Relaxed surfaces of Ba3Nb2VO9 (P63mc)

Miller indices refer to the conventional cell with roughly a = 5.8 Å, c = 14.2 Å. A slab's termination, or an adsorbate's site, needn't be the most stable one. Unless it was free, the lattice is the bulk crystal's, which may come from another functional.

A (10-10) slab (12 Ba, 8 Nb, 36 O and 4 V atoms), relaxed in r2SCAN:
60
Lattice="5.8209 0 0 0 14.2759 0 0 0 27.5947" pbc="T T F"
Ba 0 1.429 8.136
O 2.91 0.93 8.193
O 1.523 3.439 8.903
O 4.298 3.439 8.903
Nb 2.91 2.306 9.525
V 2.91 4.931 9.747
O 0 13.211 9.694
Ba 2.91 13.106 9.803
O 1.417 6.01 10.535
O 4.404 6.01 10.535
O 1.423 1.19 10.586
O 4.397 1.19 10.586
O 2.91 3.553 11.21
Ba 0 3.55 11.283
O 2.91 10.757 11.277
Nb 0 14.217 11.347
Nb 0 6.937 11.374
Ba 0 10.748 11.389
O 1.367 8.389 11.956
O 4.454 8.389 11.956
O 1.425 13.151 12.128
O 4.396 13.151 12.128
Nb 2.91 9.372 12.737
V 2.91 12.034 12.919
Ba 2.91 1.433 12.983
Ba 2.91 5.623 12.971
O 0 6.016 12.986
O 0 1.115 13.168
O 1.565 10.644 13.615
O 4.256 10.644 13.615
O 1.345 3.506 13.98
O 4.476 3.506 13.98
O 2.91 8.253 14.427
Ba 0 8.571 14.612
Ba 0 12.761 14.625
O 2.91 13.154 14.61
V 0 4.896 14.676
Nb 0 2.234 14.858
O 1.485 6.013 15.467
O 4.336 6.013 15.467
O 1.543 1.251 15.639
O 4.278 1.251 15.639
Ba 2.91 3.61 16.206
Nb 2.91 7.079 16.248
Nb 2.91 14.074 16.222
O 0 3.62 16.318
Ba 2.91 10.688 16.313
O 0 10.69 16.385
O 1.487 8.327 17.009
O 4.334 8.327 17.009
O 1.493 13.147 17.06
O 4.328 13.147 17.06
Ba 0 5.968 17.792
V 0 12.068 17.848
O 2.91 6.073 17.901
Nb 0 9.444 18.07
O 1.388 10.577 18.693
O 4.433 10.577 18.693
O 0 8.068 19.402
Ba 2.91 8.566 19.459

A (10-10) slab with CO added as an adsorbate (12 Ba, 1 C, 8 Nb, 37 O and 4 V atoms), relaxed in r2SCAN with the first 43 atoms held:
62
Lattice="5.8209 0 0 0 14.2759 0 0 0 27.5947" pbc="T T F"
O 2.91 0.93 6.943
Ba 0 1.429 6.886
O 1.523 3.439 7.653
O 4.298 3.439 7.653
Nb 2.91 2.306 8.275
O 0 13.211 8.444
V 2.91 4.931 8.497
Ba 2.91 13.106 8.553
O 1.423 1.19 9.336
O 4.397 1.19 9.336
O 1.417 6.01 9.285
O 4.404 6.01 9.285
Ba 0 3.55 10.033
O 2.91 3.553 9.96
O 2.91 10.757 10.027
Nb 0 6.937 10.124
Ba 0 10.748 10.139
Nb 0 14.217 10.097
O 1.367 8.389 10.706
O 4.454 8.389 10.706
O 1.425 13.151 10.878
O 4.396 13.151 10.878
Nb 2.91 9.372 11.487
Ba 2.91 1.433 11.733
Ba 2.91 5.623 11.721
O 0 6.016 11.736
V 2.91 12.034 11.669
O 0 1.115 11.918
O 1.565 10.644 12.365
O 4.256 10.644 12.365
O 1.345 3.506 12.73
O 4.476 3.506 12.73
O 2.91 8.253 13.177
V 0 4.896 13.426
Ba 0 8.571 13.362
Ba 0 12.761 13.375
O 2.91 13.154 13.36
Nb 0 2.234 13.608
O 1.485 6.013 14.217
O 4.336 6.013 14.217
O 1.543 1.251 14.389
O 4.278 1.251 14.389
O 0 3.62 15.068
Ba 2.91 3.607 14.963
Nb 2.91 7.085 14.996
Nb 2.911 14.067 14.97
Ba 2.91 10.692 15.068
O 0 10.744 15.172
O 1.484 8.342 15.743
O 4.335 8.343 15.745
O 1.497 13.136 15.791
O 4.324 13.137 15.792
Ba 5.82 5.966 16.545
O 2.91 6.096 16.655
V 5.82 12.138 16.721
Nb 5.82 9.454 16.813
O 1.384 10.576 17.445
O 4.438 10.577 17.447
O 0.004 8.069 18.13
Ba 2.908 8.573 18.224
C 0.011 13.218 18.429
O 0.023 13.793 19.424

A (10-10) slab (12 Ba, 8 Nb, 36 O and 4 V atoms), relaxed in HSE06+D4 with the first 43 atoms held:
60
Lattice="5.8209 0 0 0 14.2759 0 0 0 27.5947" pbc="T T F"
O 2.91 0.93 6.943
Ba 0 1.429 6.886
O 1.523 3.439 7.653
O 4.298 3.439 7.653
Nb 2.91 2.306 8.275
O 0 13.211 8.444
V 2.91 4.931 8.497
Ba 2.91 13.106 8.553
O 1.423 1.19 9.336
O 4.397 1.19 9.336
O 1.417 6.01 9.285
O 4.404 6.01 9.285
Ba 0 3.55 10.033
O 2.91 3.553 9.96
O 2.91 10.757 10.027
Nb 0 6.937 10.124
Ba 0 10.748 10.139
Nb 0 14.217 10.097
O 1.367 8.389 10.706
O 4.454 8.389 10.706
O 1.425 13.151 10.878
O 4.396 13.151 10.878
Nb 2.91 9.372 11.487
Ba 2.91 1.433 11.733
Ba 2.91 5.623 11.721
O 0 6.016 11.736
V 2.91 12.034 11.669
O 0 1.115 11.918
O 1.565 10.644 12.365
O 4.256 10.644 12.365
O 1.345 3.506 12.73
O 4.476 3.506 12.73
O 2.91 8.253 13.177
V 0 4.896 13.426
Ba 0 8.571 13.362
Ba 0 12.761 13.375
O 2.91 13.154 13.36
Nb 0 2.234 13.608
O 1.485 6.013 14.217
O 4.336 6.013 14.217
O 1.543 1.251 14.389
O 4.278 1.251 14.389
O 0 3.62 15.068
Ba 2.91 3.604 14.913
Nb 2.91 14.067 14.945
Nb 2.91 7.07 14.976
Ba 2.91 10.666 15.016
O 0 10.674 15.106
O 1.496 8.328 15.71
O 4.325 8.328 15.71
O 1.512 13.17 15.781
O 4.309 13.17 15.781
Ba 0 5.963 16.495
O 2.91 6.106 16.619
V 0 12.07 16.582
Nb 0 9.443 16.77
O 1.383 10.544 17.404
O 4.438 10.544 17.404
O 0 8.057 18.069
Ba 2.91 8.565 18.146

A (10-10) slab with CO added as an adsorbate (12 Ba, 1 C, 8 Nb, 37 O and 4 V atoms), relaxed in HSE06+D4 with the first 43 atoms held:
62
Lattice="5.8209 0 0 0 14.2759 0 0 0 27.5947" pbc="T T F"
O 2.91 0.93 6.943
Ba 0 1.429 6.886
O 1.523 3.439 7.653
O 4.298 3.439 7.653
Nb 2.91 2.306 8.275
O 0 13.211 8.444
V 2.91 4.931 8.497
Ba 2.91 13.106 8.553
O 1.423 1.19 9.336
O 4.397 1.19 9.336
O 1.417 6.01 9.285
O 4.404 6.01 9.285
Ba 0 3.55 10.033
O 2.91 3.553 9.96
O 2.91 10.757 10.027
Nb 0 6.937 10.124
Ba 0 10.748 10.139
Nb 0 14.217 10.097
O 1.367 8.389 10.706
O 4.454 8.389 10.706
O 1.425 13.151 10.878
O 4.396 13.151 10.878
Nb 2.91 9.372 11.487
Ba 2.91 1.433 11.733
Ba 2.91 5.623 11.721
O 0 6.016 11.736
V 2.91 12.034 11.669
O 0 1.115 11.918
O 1.565 10.644 12.365
O 4.256 10.644 12.365
O 1.345 3.506 12.73
O 4.476 3.506 12.73
O 2.91 8.253 13.177
V 0 4.896 13.426
Ba 0 8.571 13.362
Ba 0 12.761 13.375
O 2.91 13.154 13.36
Nb 0 2.234 13.608
O 1.485 6.013 14.217
O 4.336 6.013 14.217
O 1.543 1.251 14.389
O 4.278 1.251 14.389
O 0 3.62 15.068
Ba 2.91 3.598 14.916
Nb 2.91 14.059 14.945
Nb 2.91 7.074 14.972
Ba 2.911 10.677 15.019
O 0.001 10.727 15.137
O 1.494 8.343 15.698
O 4.33 8.341 15.697
O 1.512 13.148 15.76
O 4.309 13.147 15.758
Ba -0.001 5.958 16.498
O 2.91 6.128 16.622
V -0.001 12.123 16.686
Nb 5.82 9.444 16.761
O 4.446 10.549 17.402
O 1.372 10.55 17.404
O 0.002 8.06 18.054
Ba 2.909 8.577 18.154
C 5.818 13.224 18.39
O 0.002 13.808 19.367
